Relaxed surfaces of Li2RuNbO6 (R3)

Miller indices refer to the conventional cell with roughly a = 5.1 Å, c = 13.6 Å. A slab's termination, or an adsorbate's site, needn't be the most stable one. Unless it was free, the lattice is the bulk crystal's, which may come from another functional.

A (01-12) slab (12 Li, 6 Nb, 36 O and 6 Ru atoms), relaxed in r2SCAN with the first 20 atoms held:
60
Lattice="5.0878 0 0 0 10.8114 0 0 0 24.8669" pbc="T T F"
Li 2.544 0.102 11.123
Li 0 2.753 11.089
Li 2.544 5.508 11.123
Li 0 8.158 11.089
O 0.629 0.614 11.443
O 1.899 3.32 11.399
O 0.629 6.02 11.443
O 1.899 8.726 11.399
O 4.18 2.388 12.84
O 3.493 5.111 12.847
O 4.18 7.793 12.84
O 3.493 10.516 12.847
Ru 0 0.645 13.224
Nb 2.544 3.3 13.193
Ru 0 6.05 13.224
Nb 2.544 8.706 13.193
O 1.553 1.78 13.778
O 0.966 4.519 13.761
O 1.553 7.186 13.778
O 0.966 9.924 13.761
O 4.457 0.387 7.65
Li 4.81 2.299 7.58
Li 2.8 4.937 7.563
O 4.457 5.793 7.65
Li 4.81 7.705 7.58
Li 2.8 10.343 7.563
O 3.108 3.045 7.727
O 3.108 8.451 7.727
O 0.922 2.08 9.115
O 1.647 4.772 9.091
O 0.922 7.486 9.115
O 1.647 10.178 9.091
Nb 5.069 0.278 9.361
Nb 5.069 5.684 9.361
Ru 2.556 3.021 9.464
Ru 2.556 8.427 9.464
O 4.104 4.166 10.042
O 4.104 9.572 10.042
O 3.505 1.495 10.057
O 3.505 6.901 10.057
Li 2.459 0.339 14.816
Li 2.459 5.745 14.816
Li 0.085 3.137 14.865
Li 0.085 8.543 14.865
O 4.388 0.943 15.147
O 4.388 6.349 15.147
O 3.231 3.686 15.22
O 3.231 9.091 15.22
O 1.074 2.595 16.722
O 1.516 5.283 16.666
O 1.074 8.001 16.722
O 1.516 10.689 16.666
Nb 5.009 0.912 16.86
Nb 5.009 6.318 16.86
Ru 2.643 3.647 16.951
Ru 2.643 9.053 16.951
O 3.619 2.213 17.589
O 4.015 4.894 17.603
O 3.619 7.619 17.589
O 4.015 10.3 17.603

A (01-15) slab (20 Li, 10 Nb, 60 O and 10 Ru atoms), relaxed in r2SCAN with the first 40 atoms held:
100
Lattice="5.0878 0 0 0 17.2653 0 0 0 26.1201" pbc="T T F"
O 3.173 4.501 10.902
O 0.629 13.134 10.902
O 1.553 8.303 11.196
O 4.097 16.935 11.196
Nb 0 1.293 11.318
Nb 2.544 9.926 11.318
Li 2.544 6.585 11.499
Li 0 15.217 11.499
O 0.949 3.078 11.781
O 3.493 11.71 11.781
O 4.443 6.965 12.022
O 1.899 15.597 12.022
O 3.51 2.151 12.354
O 0.966 10.784 12.354
Ru 2.544 3.766 12.524
Ru 0 12.398 12.524
Li 2.544 0.427 12.71
Li 0 9.06 12.71
O 1.636 5.505 12.925
O 4.18 14.138 12.925
O 0.629 0.753 13.218
O 3.173 9.385 13.218
O 4.097 4.554 13.512
O 1.553 13.187 13.512
Nb 0 6.178 13.634
Nb 2.544 14.81 13.634
Li 0 2.837 13.815
Li 2.544 11.469 13.815
O 0.949 7.962 14.098
O 3.493 16.595 14.098
O 1.899 3.216 14.339
O 4.443 11.849 14.339
O 3.51 7.035 14.67
O 0.966 15.668 14.67
Ru 0 0.017 14.84
Ru 2.544 8.65 14.84
Li 2.544 5.312 15.026
Li 0 13.944 15.026
O 4.18 1.757 15.241
O 1.636 10.389 15.241
O 0.005 1.478 6.928
O 2.549 10.111 6.928
O 1.872 6.011 7.351
O 4.416 14.644 7.351
Li 1.952 7.933 7.453
Li 4.496 16.565 7.453
Ru 0.01 2.789 8.009
O 4.065 4.259 7.997
Ru 2.554 11.422 8.009
O 1.521 12.892 7.997
O 0.572 8.377 8.643
O 3.116 17.009 8.643
O 1.64 3.329 8.767
Nb 2.463 5.256 8.82
O 4.184 11.962 8.767
Nb 5.007 13.889 8.82
Li 2.603 1.708 9.352
O 3.544 6.77 9.373
Li 0.059 10.341 9.352
O 1 15.403 9.373
O 4.459 2.155 9.686
O 1.915 10.787 9.686
O 0.968 5.887 9.996
O 3.512 14.519 9.996
Ru 0.016 7.553 10.141
Ru 2.56 16.186 10.141
O 1.617 0.627 10.6
O 4.161 9.259 10.6
Li 5.076 4.44 10.82
Li 2.532 13.073 10.82
O 0.709 5.711 15.611
O 3.253 14.344 15.611
O 1.551 0.742 15.848
O 4.095 9.374 15.848
Nb 2.571 2.333 16.022
Nb 0.027 10.966 16.022
Li 5.048 7.715 16.104
Li 2.504 16.348 16.104
O 3.441 4.368 16.41
O 0.897 13.001 16.41
O 1.815 8.098 16.656
O 4.359 16.73 16.656
O 0.8 3.258 17.051
Ru 5.081 4.893 17.082
O 3.344 11.891 17.051
Ru 2.537 13.525 17.082
O 4.264 6.657 17.672
O 1.72 15.289 17.672
O 3.064 2.172 17.811
O 0.52 10.804 17.811
Li 4.583 1.167 18.036
Li 2.039 9.8 18.036
Nb 2.467 7.043 18.071
Nb 5.01 15.676 18.071
Li 2.126 3.632 18.446
O 1.473 5.438 18.417
Li 4.67 12.265 18.446
O 4.017 14.071 18.417
O 2.432 8.281 19.313
O 4.976 16.914 19.312

A (10-11) slab (12 Li, 6 Nb, 36 O and 6 Ru atoms), relaxed in r2SCAN with the first 24 atoms held:
60
Lattice="5.0878 0 0 0 9.5395 0 0 0 26.9814" pbc="T T F"
Li 2.544 4.186 11.207
Li 0 8.956 11.207
O 4.097 2.535 11.582
O 1.553 7.305 11.582
Ru 2.544 1.388 12.113
Ru 0 6.158 12.113
O 0.949 0.503 12.604
O 3.493 5.272 12.604
O 1.899 3.019 13.078
O 4.443 7.789 13.078
Li 0 2.42 13.323
Li 2.544 7.19 13.323
O 3.51 0.838 13.64
O 0.966 5.608 13.64
Nb 2.544 4.397 14.226
Nb 0 9.167 14.226
O 4.18 3.548 14.711
O 1.636 8.318 14.711
O 0.629 1.344 15.204
O 3.173 6.114 15.204
Li 2.544 0.773 15.399
Li 0 5.543 15.399
O 1.553 3.892 15.774
O 4.097 8.662 15.774
O 0.571 0.248 6.511
O 3.115 5.017 6.511
Ru 4.994 0.023 8.011
Ru 2.45 4.793 8.011
O 0.874 3.928 8.381
O 3.418 8.697 8.381
O 4.371 1.633 8.882
O 1.827 6.403 8.882
Li 2.588 0.97 9.319
Li 0.044 5.74 9.319
O 3.542 4.323 9.471
O 0.998 9.093 9.471
Nb 5.086 3.036 10.044
Nb 2.542 7.806 10.044
O 1.636 2.194 10.474
O 4.18 6.964 10.474
O 0.637 4.739 10.989
O 3.181 9.508 10.989
Ru 0.037 2.721 16.363
Ru 2.581 7.49 16.363
O 3.473 1.887 16.857
O 0.93 6.656 16.857
O 4.404 4.229 17.415
O 1.86 8.999 17.416
Li 2.556 3.718 17.493
Li 0.012 8.488 17.494
O 0.991 2.167 17.801
O 3.535 6.937 17.801
Nb 2.821 0.785 18.387
Nb 0.277 5.555 18.387
O 4.43 0.118 18.852
O 1.887 4.888 18.852
Li 0.396 1.465 19.687
Li 2.94 6.235 19.687
O 2.194 1.328 19.964
O 4.738 6.097 19.964

A (2-1-16) slab (28 Li, 14 Nb, 84 O and 14 Ru atoms), relaxed in r2SCAN with the first 50 atoms held:
140
Lattice="8.8124 0 0 -2.9375 13.6351 0 0 0 26.6386" pbc="T T F"
O 0.01 3.81 11.646
O 2.947 10.628 11.646
Nb 5.875 1.494 11.926
O 2.743 3.571 11.859
O 6.06 3.559 11.87
Nb 0 8.312 11.926
O 0.185 10.376 11.87
O 5.68 10.389 11.859
Ru 7.344 4.941 11.968
Ru 1.469 11.758 11.968
O 3.089 6.516 12.245
O -2.786 13.333 12.245
O -0.2 6.454 12.3
O 2.738 13.271 12.3
Li 1.469 5.347 12.423
Li 4.406 12.164 12.423
Li 0 1.98 12.47
O 5.923 6.258 12.475
Li 2.937 8.797 12.47
O 0.048 13.075 12.475
O 4.416 1.912 13.339
O -1.459 8.729 13.339
O 1.654 1.66 13.563
O 7.149 1.673 13.552
Nb 4.406 6.413 13.619
O 1.274 8.49 13.552
O 4.591 8.478 13.563
Nb -1.469 13.231 13.619
Ru 2.937 3.042 13.662
Ru 5.875 9.86 13.662
O 7.495 4.617 13.939
O 1.62 11.435 13.939
O 4.207 4.555 13.994
O -1.668 11.373 13.994
Li 5.875 3.448 14.117
Li 0 10.266 14.117
Li 4.406 0.081 14.163
O 1.516 4.359 14.169
Li -1.469 6.899 14.163
O 4.454 11.177 14.169
O 0.01 0.013 15.032
O 2.947 6.831 15.032
O 5.68 6.592 15.245
O -0.195 13.41 15.245
Nb 0 4.515 15.313
O 0.185 6.579 15.257
Nb 2.937 11.332 15.313
O 3.122 13.397 15.257
Ru 7.344 1.144 15.355
Ru 1.469 7.962 15.355
O 5.662 6.334 7.695
O -0.213 13.151 7.695
O 5.303 0.51 7.947
Li 1.583 1.061 7.885
O -0.572 7.327 7.947
Li 4.521 7.879 7.884
O 8.674 0.551 8.501
O 5.754 3.238 8.526
O 2.799 7.369 8.501
O -0.121 10.055 8.526
O 2.812 2.506 8.57
O 5.749 9.324 8.57
Ru 4.486 1.817 8.683
Ru -1.389 8.634 8.683
Li 7.561 2.174 8.796
O 0.104 3.529 8.81
Li 1.686 8.992 8.796
O 3.042 10.346 8.81
Li 0.127 5.655 8.909
Li 3.064 12.472 8.909
Nb 5.754 5.124 8.985
Nb -0.121 11.942 8.985
O 1.682 5.342 10.031
O 4.322 5.503 10.044
O 7.269 5.476 10.043
O 4.62 12.16 10.031
O -1.553 12.321 10.044
O 1.394 12.294 10.043
Ru 8.756 0.067 10.24
Nb 1.273 3.449 10.176
Ru 2.881 6.884 10.24
Nb 4.211 10.266 10.176
O 1.246 1.556 10.626
O 4.475 1.664 10.568
O 4.183 8.374 10.626
O -1.4 8.482 10.568
O 7.286 1.333 10.671
O 1.411 8.15 10.671
Li 2.854 1.238 11.585
Li 4.35 4.438 11.631
Li 5.792 8.055 11.585
Li -1.525 11.256 11.631
O 3.114 2.788 15.59
O 6.051 9.605 15.59
Li 1.645 1.557 15.652
O 5.985 2.516 15.727
O -0.122 2.65 15.721
Li 4.583 8.375 15.652
O 0.11 9.333 15.727
O 2.816 9.467 15.721
Li 3.046 4.944 15.795
Li 5.984 11.762 15.795
O 7.395 4.95 16.765
O 1.52 11.767 16.765
Nb 4.682 2.786 17.003
O 1.407 4.668 16.952
O 4.53 4.724 16.976
Nb -1.193 9.604 17.003
O -1.344 11.542 16.976
O 4.344 11.486 16.953
Ru 5.999 6.171 17.138
Ru 0.124 12.989 17.138
O 7.425 0.777 17.333
O 4.206 0.88 17.329
O 1.55 7.595 17.333
O 7.143 7.698 17.329
O 1.598 0.791 17.421
O 4.536 7.608 17.421
Nb 0.109 1.268 18.343
Nb 3.047 8.086 18.343
Li 5.682 0.724 18.558
O 5.651 2.708 18.554
Li -0.193 7.541 18.558
O -0.224 9.525 18.554
Li 6.967 4.093 18.668
Ru 1.207 4.599 18.728
Li 1.092 10.911 18.668
Ru 4.145 11.417 18.728
O 0.013 3.176 18.912
O 5.987 5.757 18.91
O 2.951 9.993 18.912
O 0.112 12.575 18.911
O 2.676 4.073 19.473
Li 4.216 5.394 19.504
O 0.293 5.85 19.483
O 5.614 10.891 19.473
Li -1.659 12.213 19.505
O 3.231 12.668 19.483
O 0.116 0.139 19.69
O 3.054 6.956 19.69

A (02-21) slab (12 Li, 6 Nb, 36 O and 6 Ru atoms, net moment 2 μB), relaxed in r2SCAN with the first 24 atoms held:
60
Lattice="5.0878 0 0 -2.5439 9.194 0 0 0 27.4096" pbc="T T F"
O 0.949 3.266 11.303
Ru 2.544 4.277 11.27
O -0.991 5.54 11.32
Li 2.544 7.181 11.74
O 0.629 7.778 11.826
Nb 0 1.747 12.348
O 1.636 0.77 12.392
O 3.51 3.092 12.378
Li 0 4.645 12.817
O 1.899 5.289 12.873
Ru 0 8.523 13.445
O 4.097 0.591 13.495
O -1.595 7.511 13.478
Li 2.544 2.232 13.914
O 0.629 2.829 14.001
Nb 2.544 5.992 14.523
O -0.908 5.015 14.567
O 0.966 7.337 14.553
O 1.899 0.34 15.048
Li 2.544 8.89 14.992
Ru 0 3.574 15.619
O 3.493 2.562 15.653
O 1.553 4.837 15.67
Li 0 6.477 16.089
O 2.152 3.661 7.183
Li -0.199 7.613 7.488
O -1.902 8.378 7.513
O 4.253 1.428 7.836
Nb 2.738 2.394 8.272
Li 2.663 5.258 8.327
O -0.672 6.009 8.471
O 0.918 8.134 9.046
Ru 2.547 9.132 8.984
O 1.475 1.305 9.117
Li 0.057 2.672 9.723
O 3.349 3.505 9.681
Nb -0.038 6.622 10.039
O 1.647 5.604 10.127
O -1.576 8.027 10.207
Li 2.521 0.248 10.673
O 4.423 1.076 10.705
O -1.911 7.039 16.186
Nb 2.552 1.058 16.648
O 4.161 0.031 16.774
O 0.949 2.397 16.76
Li 2.461 3.897 17.128
O -0.73 4.593 17.228
Ru 2.592 7.871 17.911
O -0.985 9.178 17.897
O 1.079 6.663 17.979
Li -0.073 1.324 18.245
O 3.233 2.206 18.329
Nb -0.063 5.322 18.754
O 1.59 4.253 19.01
O -1.33 6.739 19.044
Li 0.057 8.321 19.241
O 1.911 8.785 19.332
Ru 2.742 3.069 19.926
O -0.901 4.2 20.173
O 2.05 2.069 21.06

A (10-10) slab (28 Li, 14 Nb, 84 O and 14 Ru atoms), relaxed in r2SCAN with the first 60 atoms held:
140
Lattice="5.0878 0 0 0 27.2278 0 0 0 23.9767" pbc="T T F"
O 3.51 8.115 10.327
O 3.51 21.729 10.327
O 1.553 1.288 10.361
O 1.553 14.902 10.361
Ru 0 0.033 10.512
Li 0 2.974 10.512
O 3.173 3.577 10.503
Nb 0 6.783 10.512
Li 0 9.718 10.512
O 1.899 10.364 10.465
Ru 0 13.647 10.512
Li 0 16.588 10.512
O 3.173 17.191 10.503
Nb 0 20.397 10.512
Li 0 23.332 10.512
O 1.899 23.977 10.465
O 1.636 5.826 10.712
O 3.493 12.653 10.707
O 1.636 19.44 10.712
O 3.493 26.267 10.707
O 4.097 5.826 11.829
O 0.966 12.653 11.796
O 4.097 19.44 11.829
O 0.966 26.267 11.796
O 4.443 1.288 11.933
O 4.443 14.902 11.933
Li 2.544 0.642 11.981
Ru 2.544 4.571 11.981
Li 2.544 7.512 11.981
O 0.629 8.115 11.971
Nb 2.544 11.321 11.981
Li 2.544 14.256 11.981
Ru 2.544 18.185 11.981
Li 2.544 21.126 11.981
O 0.629 21.729 11.971
Nb 2.544 24.935 11.981
O 0.949 3.577 12.176
O 4.18 10.364 12.181
O 0.949 17.191 12.176
O 4.18 23.977 12.181
O 3.51 3.577 13.265
O 1.553 10.364 13.298
O 3.51 17.191 13.265
O 1.553 23.977 13.298
Nb 0 2.245 13.45
Li 0 5.18 13.45
O 1.899 5.826 13.402
Ru 0 9.109 13.45
Li 0 12.05 13.45
O 3.173 12.653 13.44
Nb 0 15.859 13.45
Li 0 18.794 13.45
O 1.899 19.44 13.402
Ru 0 22.723 13.45
Li 0 25.664 13.45
O 3.173 26.267 13.44
O 1.636 1.288 13.649
O 3.493 8.115 13.644
O 1.636 14.902 13.649
O 3.493 21.729 13.644
O 0.493 5.567 6.558
O 4.668 12.374 6.569
O 0.493 19.181 6.558
O 4.668 25.988 6.569
Li 5.066 0.538 7.339
Li 5.066 14.152 7.339
O 1.653 1.377 7.541
O 1.653 14.991 7.54
O 3.499 3.471 7.636
Li 5.006 7.313 7.559
O 3.242 8.02 7.624
O 1.702 10.264 7.561
O 3.499 17.085 7.636
Li 5.006 20.927 7.559
O 3.242 21.634 7.624
O 1.702 23.878 7.561
Ru 5.013 4.454 7.722
Ru 5.013 18.068 7.722
Nb 0.197 11.313 7.841
Nb 0.197 24.926 7.841
Nb 2.493 2.126 8.897
Ru 2.55 8.997 8.928
O 4.021 10.379 8.855
Nb 2.493 15.74 8.897
Ru 2.55 22.611 8.928
O 4.021 23.993 8.855
O 1.075 3.731 8.977
O 4.378 5.748 8.992
O 1.076 17.345 8.977
O 4.378 19.362 8.992
O 4.161 1.135 9.128
O 0.804 12.605 9.081
O 4.161 14.749 9.128
O 0.804 26.219 9.081
O 0.923 8.002 9.153
Li 2.605 11.807 9.248
O 0.923 21.616 9.153
Li 2.605 25.421 9.248
Li 2.588 5.031 9.263
Li 2.588 18.645 9.263
Li 2.569 9.589 14.734
Li 2.569 23.203 14.734
Li 2.517 2.886 14.842
O 0.992 8.212 14.835
Li 2.517 16.5 14.842
O 0.992 21.826 14.835
O 4.095 1.397 14.876
O 0.726 3.585 14.881
O 4.326 10.336 14.861
O 4.095 15.011 14.876
O 0.726 17.199 14.881
O 4.326 23.95 14.861
Ru 2.531 0.156 15.027
Ru 2.531 13.77 15.027
O 4.02 5.503 15.074
Nb 2.516 6.886 15.062
O 4.021 19.117 15.074
Nb 2.516 20.5 15.062
O 1.011 12.563 15.163
O 1.011 26.177 15.163
Nb 4.852 11.574 16.154
Nb 4.852 25.188 16.154
O 1.836 1.29 16.256
Ru 0.08 4.686 16.264
O 3.362 7.912 16.273
O 1.836 14.903 16.256
Ru 0.08 18.3 16.264
O 3.361 21.526 16.273
O 1.482 5.848 16.431
O 1.482 19.461 16.431
Li 0.023 1.76 16.548
O 3.405 12.73 16.459
Li 0.023 15.375 16.548
O 3.405 26.344 16.459
Li 5.048 8.689 16.617
Li 5.048 22.303 16.617
O 4.63 3.559 17.424
O 0.343 10.5 17.432
O 4.63 17.173 17.424
O 0.344 24.114 17.431

A (2-1-13) slab (20 Li, 10 Nb, 60 O and 10 Ru atoms), relaxed in r2SCAN with the first 40 atoms held:
100
Lattice="8.8124 0 0 -2.9375 10.4047 0 0 0 26.1811" pbc="T T F"
Li 0 5.082 10.996
Li -1.469 10.284 10.996
O 0.152 2.852 11.527
O -1.317 8.054 11.527
O 5.675 2.811 11.599
O 4.207 8.014 11.599
O 5.885 0.098 11.84
Ru 4.406 1.273 11.777
O 2.985 2.683 11.828
O 4.416 5.301 11.84
Ru 2.937 6.475 11.777
O 1.516 7.885 11.828
Li 7.344 1.804 12.075
O 1.654 5.136 12.134
O 7.149 5.144 12.119
Li 5.875 7.007 12.075
O 0.185 10.338 12.134
O 5.68 10.347 12.119
Nb 1.469 3.202 12.859
Nb 0 8.405 12.859
Li 4.406 3.838 13.215
Li 2.937 9.04 13.215
O 4.558 1.608 13.746
O 3.089 6.81 13.746
O 1.269 1.567 13.818
O -0.2 6.77 13.818
Ru 0 0.029 13.996
O 7.391 1.439 14.047
Ru -1.469 5.231 13.996
O 5.923 6.641 14.047
O 0.01 4.057 14.059
O -1.459 9.259 14.059
Li 2.937 0.56 14.294
O 2.743 3.9 14.338
Li 1.469 5.763 14.294
O 1.274 9.103 14.338
O 6.06 3.892 14.353
O 4.591 9.094 14.353
Nb 5.875 1.958 15.078
Nb 4.406 7.161 15.078
O 3.307 0.82 7.059
O 1.838 6.023 7.059
Nb 2.992 0.388 8.699
Nb 1.523 5.591 8.699
Li 5.956 0.908 8.868
Li 4.488 6.111 8.868
O 1.456 3.723 9.091
O -0.012 8.925 9.091
O 4.592 4.249 9.315
O 3.123 9.452 9.315
O 1.488 1.122 9.519
O 0.019 6.324 9.519
Ru 0.038 2.478 9.65
O 7.477 3.881 9.622
Ru -1.431 7.68 9.65
O 6.009 9.083 9.622
O 7.559 1.176 9.803
O 4.303 1.275 9.787
O 6.09 6.378 9.803
O 2.834 6.477 9.787
Li 3.186 3.153 9.913
Li 1.718 8.355 9.914
Nb 5.923 4.396 10.563
Nb 4.455 9.598 10.563
Li 0.112 2.527 15.338
Li -1.357 7.73 15.338
O 0.157 0.38 15.941
O -1.312 5.583 15.942
O 5.763 0.343 16.045
O 4.295 5.545 16.045
O 2.988 0.14 16.225
O 1.52 5.343 16.225
O 4.508 2.816 16.319
Ru 3.016 4.02 16.32
Li 5.919 4.545 16.291
O 3.04 8.02 16.318
Ru 1.548 9.223 16.319
Li 4.45 9.747 16.289
O 7.282 2.8 16.473
O 5.814 8.003 16.474
O 1.646 2.627 16.571
O 0.178 7.828 16.569
Nb 1.647 0.827 17.305
Nb 0.179 6.03 17.304
O 3.127 4.421 18.095
O 1.658 9.624 18.095
Li 4.485 1.29 18.186
Li 3.017 6.488 18.19
Ru 7.607 2.702 18.257
Ru 6.139 7.906 18.258
O -0.176 4.166 18.449
O -0.213 1.269 18.498
O -1.679 6.475 18.5
O -1.643 9.37 18.451
O 2.596 1.425 18.739
O 1.129 6.627 18.739
Li 1.951 3.243 18.888
Li 0.487 8.445 18.894
O 6.079 2.6 19.028
O 4.612 7.801 19.028

A (20-25) slab (12 Li, 6 Nb, 36 O and 6 Ru atoms, net moment 0.4 μB), relaxed in r2SCAN with the first 23 atoms held:
60
Lattice="5.0878 0 0 -2.5439 11.6748 0 0 0 25.9511" pbc="T T F"
Ru 0 0.025 10.905
O 4.443 1.895 11.22
Li 2.544 1.423 11.663
O 1.553 8.129 11.71
O 0.949 11.05 11.681
Nb 0 3.593 11.797
O 0.629 5.546 12.093
O 0.966 0.061 12.528
Li 2.544 5.083 12.48
O 1.636 2.974 12.554
Ru 0 7.249 12.618
O -0.645 9.118 12.933
O 4.097 3.677 13.423
O 3.493 6.599 13.394
Li 2.544 8.646 13.376
Nb 0 10.816 13.51
O 3.173 1.095 13.806
Li 0 0.632 14.193
O 0.966 7.284 14.241
Ru 2.544 2.797 14.33
O 1.636 10.197 14.267
O 1.899 4.666 14.646
Li 0 4.195 15.089
O 1.685 0.009 7.345
O 2.932 5.073 7.643
Li -2.27 10.426 7.986
O 3.168 2.629 8.462
Nb 2.633 0.843 8.589
O 2.181 8.75 8.557
O 4.281 0.04 9.038
Li -0.129 2.342 9.197
Ru 2.539 4.463 9.152
O 1.938 6.24 9.742
O 0.915 3.801 9.776
O 1.535 0.981 10.077
Li 0.122 5.87 10.114
Nb 2.58 7.962 10.107
O -1.804 10.06 10.498
O 3.669 4.52 10.644
O -0.717 7.518 10.667
Li -0.026 9.454 10.991
O 0.927 2.126 15.098
O -0.96 10.851 15.151
Nb 2.417 6.362 15.387
O 3.155 8.241 15.668
O 3.536 2.764 15.859
Li 0.003 7.914 16.029
Ru 2.406 10.007 15.987
O -1.138 5.542 16.299
O 4.484 0.212 16.514
O 1.228 6.447 16.811
Li 0.084 11.482 16.81
O 0.965 9.459 16.861
Nb 0.221 1.922 16.957
O 1.263 3.847 17.007
O 1.693 1.237 17.731
Li 2.691 2.912 17.75
Ru 0.066 5.01 17.701
O -0.65 3.115 18.22
O 0.069 5.606 19.26

A (11-26) slab (28 Li, 14 Nb, 84 O and 14 Ru atoms, net moment 0.2 μB), relaxed in r2SCAN with the first 50 atoms held:
140
Lattice="8.8124 0 0 -2.9375 13.6351 0 0 0 26.7115" pbc="T T F"
Ru 1.469 6.494 11.31
Ru 4.406 13.311 11.31
O 7.495 1.67 11.407
Nb 0 3.047 11.352
O 1.62 8.488 11.407
Nb 2.937 9.865 11.352
O 4.207 1.732 11.462
O -1.668 8.55 11.462
O 1.516 1.928 11.637
O 4.454 8.746 11.637
Li 5.875 1.98 12.548
Li 7.344 5.431 12.502
O 2.947 6.302 12.47
Li 0 8.798 12.548
Li 1.469 12.248 12.502
O 5.885 13.119 12.47
O 5.68 6.541 12.683
O 0.185 6.553 12.694
O -0.195 13.358 12.683
O 3.122 13.371 12.694
Ru 2.937 1.575 13.003
Nb 4.406 4.946 13.046
Ru 5.875 8.392 13.003
Nb -1.469 11.763 13.046
O 3.089 3.569 13.101
O 6.027 10.387 13.101
O -0.2 3.631 13.156
O 2.738 10.448 13.156
O 5.923 3.827 13.331
O 0.048 10.644 13.331
Li 0 0.512 14.195
O 4.416 1.383 14.163
Li 1.469 3.879 14.242
Li 2.937 7.329 14.195
O -1.459 8.2 14.163
Li 4.406 10.696 14.242
O 1.654 1.634 14.388
O 7.149 1.622 14.376
O 1.274 8.439 14.376
O 4.591 8.452 14.388
Nb 5.875 0.026 14.739
Ru 7.344 3.473 14.697
Nb 0 6.844 14.739
Ru 1.469 10.291 14.697
O 4.207 5.529 14.849
O 7.495 5.467 14.794
O -1.668 12.347 14.849
O 1.62 12.285 14.794
O 1.516 5.725 15.024
O 4.454 12.543 15.024
O 1.763 2.124 6.656
O 8.189 0.573 7.239
Li 6.428 6.045 7.298
O 3.597 7.73 7.292
Li 0.303 13.052 7.284
O -1.587 7.66 7.648
O 4.335 0.85 7.753
O 1.673 4.929 7.766
O 4.438 11.342 7.885
Ru 1.71 3.04 8.049
O -1.333 12.217 8.007
Li 7.359 2.274 8.119
O 4.659 5.107 8.059
Ru 4.382 9.401 8.083
O 7.222 4.604 8.169
Nb 3.174 6.122 8.152
O 1.197 11.601 8.165
Nb 5.706 12.774 8.17
O 0.265 2.831 9.138
Li 2.845 11.708 9.086
O 3.037 2.803 9.189
Li -0.05 5.107 9.167
O 5.781 9.426 9.169
O 5.779 2.722 9.314
O -0.329 9.643 9.281
O 2.962 9.579 9.261
Nb -1.399 8.006 9.402
Li 1.287 8.671 9.404
Nb 4.616 1.124 9.493
Ru 0.044 11.547 9.543
Ru 6.022 4.605 9.579
O 6.096 6.551 9.807
O 0.209 6.923 9.793
O 3.086 13.533 9.847
O 2.909 6.653 9.857
O 0.189 13.426 9.887
O 5.764 13.433 9.911
O 7.452 4.399 10.806
O 1.468 11.15 10.781
Li 1.543 0.023 10.941
O 1.317 4.649 10.944
Li 3.11 3.457 11.015
Li 4.607 6.841 10.972
Li 5.993 10.302 10.966
O 4.227 11.43 11.021
O 4.643 4.675 11.058
O -1.285 11.521 11.062
Li 5.796 6.582 15.103
Li -1.643 9.847 15.139
Li -0.065 13.367 15.051
Li 4.241 2.904 15.234
O -0.084 3.278 15.957
O 5.903 3.429 15.974
O 2.662 3.553 16.013
O 2.835 10.075 15.967
O 0.036 10.255 15.976
O 5.611 10.336 16.073
Ru 2.872 5.403 16.435
Ru 5.811 12.255 16.496
O 5.579 0.533 16.633
O 0.064 0.587 16.626
Nb 1.394 1.992 16.557
O 3.104 7.34 16.582
Nb 4.331 8.875 16.58
O 2.928 0.764 16.682
O -0.102 7.369 16.654
O 5.778 7.448 16.872
Li 7.233 0.945 17.725
Nb 5.948 4.059 17.738
Li 0.172 4.337 17.66
O 7.329 5.288 17.778
O 1.678 5.487 17.807
Li 1.603 7.658 17.788
Nb -0.12 10.473 17.81
O -1.604 11.904 17.752
O 4.554 12.197 17.796
O 4.173 4.739 17.91
Ru -1.51 7.328 17.923
Ru 4.226 0.26 17.964
Li 2.86 10.859 18.06
O 1.327 2.703 18.204
O -1.558 9.319 18.191
O 1.186 12.091 18.19
O 4.223 9.443 18.266
O 1.247 9.495 18.466
Li 5.759 10.562 18.52
O 6.492 2.62 18.622
Li 2.594 3.999 18.748
O 4.046 1.255 19.291
O -1.373 7.115 19.586
